Relaxed structures: FrSbO3

In FrSbO3, one O atom in 18 was replaced by N, P or Cl. All runs used one cell of 30 atoms, in which the atoms and the lattice relaxed.

FrSbO3 (R-3), relaxed in PBEsol:
{"group": "R-3", "cell": {"a": 5.414, "c": 27.192}, "sites": [["Fr", "6c", 0, 0, 0.1077], ["O", "18f", 0.0001, 0.6012, 0.9577], ["Sb", "6c", 0, 0, 0.3333]]}

FrSbO3 (R-3), relaxed in r2SCAN:
{"group": "R-3", "cell": {"a": 5.397, "c": 27.426}, "sites": [["Fr", "6c", 0, 0, 0.3916], ["O", "18f", 0.0003, 0.3983, 0.4585], ["Sb", "6c", 0, 0, 0.1666]]}

N substituting for O in FrSbO3 (R-3), 1 in 18, spin-polarized, relaxed in PBEsol:
30
Lattice="-0.0009 -9.4141 0.0018 -8.1236 4.7063 0.0129 2.7232 -1.5671 -9.0542" pbc="T T T"
Sb 0.015 -9.396 -9.037
Sb 0.015 -3.152 -9.038
O 1.66 -9.082 -7.886
O -1.065 -8.082 -7.931
O -3.286 -6.274 -7.941
O 2.213 -6.274 -7.891
O -1.065 -4.467 -7.934
O 1.661 -3.466 -7.887
O -3.751 -3.442 -7.913
O -3.752 0.308 -7.914
N -0.432 -1.567 -7.727
Fr -5.393 -6.274 -6.101
Fr 0.037 -6.274 -6.121
Fr -2.815 -1.567 -6.077
Fr -2.691 -4.711 -2.922
Fr -5.431 0.004 -2.92
Fr -0.011 -0.003 -2.933
O -4.896 -4.708 -1.189
O -7.053 -2.816 -1.158
O -7.05 2.814 -1.158
O -1.633 -6.58 -1.136
O -1.634 -2.835 -1.138
O -4.345 -1.863 -1.14
O -7.593 -0.001 -1.149
O -2.152 0 -1.128
O -4.345 1.863 -1.14
Sb -5.422 -6.266 -0.016
Sb -5.422 -3.148 -0.019
Sb -8.115 -1.566 0.011
Sb -8.116 1.564 0.009

P substituting for O in FrSbO3 (R-3), 1 in 18, spin-polarized, relaxed in r2SCAN:
30
Lattice="-0.0015 -9.4976 -0.0754 -8.1276 4.7483 0.2417 2.9338 -1.6552 -9.3708" pbc="T T T"
Sb 0.256 -9.478 -9.294
Sb 0.251 -3.329 -9.263
O -0.781 -8.035 -8.328
O -3.101 -6.406 -8.294
O 2.518 -6.414 -8.288
O -0.783 -4.789 -8.329
O 1.967 -9.172 -8.231
O 1.955 -3.657 -8.191
O -3.438 -3.55 -8.182
O -3.443 0.226 -8.13
P -0.4 -1.672 -7.429
Fr 0.339 -6.409 -6.374
Fr -4.988 -6.429 -6.253
Fr -3.468 -1.7 -5.987
Fr -0.166 -0.018 -2.951
Fr -2.655 -4.737 -2.919
Fr -5.464 0.073 -2.793
O -1.608 -6.672 -1.152
O -4.954 -4.745 -1.22
O -7.053 -2.798 -1.079
O -1.601 -2.803 -1.13
O -4.313 -1.884 -1.073
O -7.623 0.01 -1.004
O -4.309 1.906 -1.017
O -7.038 2.804 -1.022
O -2.167 0.011 -0.884
Sb -5.397 -6.298 -0.016
Sb -5.399 -3.197 -0.016
Sb -8.063 -1.578 0.143
Sb -8.063 1.576 0.176

Cl substituting for O in FrSbO3 (R-3), 1 in 18, relaxed in PBEsol:
30
Lattice="-0.0037 -9.6069 -0.0466 -8.2427 4.8003 0.1853 2.9283 -1.6451 -9.3675" pbc="T T T"
Sb 0.222 -9.432 -9.341
O -3.181 -6.452 -8.258
O 2.522 -6.458 -8.301
O 1.901 -9.194 -8.243
O -0.886 -8.184 -8.245
O -0.899 -4.714 -8.239
O 1.894 -3.724 -8.213
O -3.569 -3.577 -8.209
O -3.569 0.273 -8.167
Cl -0.316 -1.615 -7.15
Fr -5.242 -6.475 -6.365
Fr 0.367 -6.448 -6.423
Fr -3.382 -1.683 -6.141
Fr -2.787 -4.788 -2.951
Fr -5.453 0.043 -2.783
Fr -0.266 -0.023 -2.84
O -1.599 -6.705 -1.229
O -4.996 -4.809 -1.19
O -1.585 -2.881 -1.219
O -7.153 -2.865 -1.125
O -4.365 -2.004 -1.134
O -7.664 0.002 -1.085
O -4.363 1.994 -1.078
O -7.137 2.858 -1.083
O -2.337 0.013 -0.714
Sb -5.503 -6.367 -0.008
Sb -5.505 -3.247 -0.015
Sb -2.71 -1.819 0.038
Sb -8.158 -1.583 0.064
Sb -8.154 1.573 0.09
